Relaxed structures: P63/mmc Pt2B(0001) on Fm-3m Pt(111)

1 cell of Pt2B(0001) on 1 of Pt(111), with [2-1-10] along [10-1]; the film is strained by −4.8% and −4.8% in the plane and +5.9% along its normal. The learned potential PET-MAD placed the film on the substrate, for up to three pairs of terminations. DFT then relaxed up to 6 Å on each side of the interface, with the rest of the substrate held and the rest of the film rigid, and the same atoms of each slab alone.

The interface (3 B and 12 Pt atoms), relaxed in r2SCAN+rVV10:
15
Lattice="2.7828 0 0 -1.3914 2.4099 0 0 0 40.96" pbc="T T F"
Pt 1.393 0.808 6.701
Pt 0.001 1.607 8.992
Pt 0 0 11.244
Pt 1.379 0.81 13.493
Pt -0.012 1.613 15.761
Pt -1.385 2.402 18.042
Pt 1.403 0.787 20.425
B -1.382 2.394 21.894
Pt 1.405 0.784 23.366
Pt -1.374 2.388 25.841
B 1.408 0.781 27.326
Pt -1.374 2.388 28.809
Pt 1.414 0.787 31.285
B -1.37 2.39 32.808
Pt 1.411 0.782 34.253

The strained slab of P63/mmc Pt2B(0001) alone (3 B and 6 Pt atoms), relaxed in r2SCAN+rVV10:
9
Lattice="2.7828 0 0 -1.3914 2.4099 0 0 0 26.88" pbc="T T F"
Pt 1.443 0.76 6.513
B -1.348 2.371 7.973
Pt 1.434 0.764 9.475
Pt -1.364 2.378 11.956
B 1.418 0.772 13.441
Pt -1.364 2.378 14.924
Pt 1.424 0.777 17.4
B -1.36 2.381 18.923
Pt 1.421 0.772 20.368
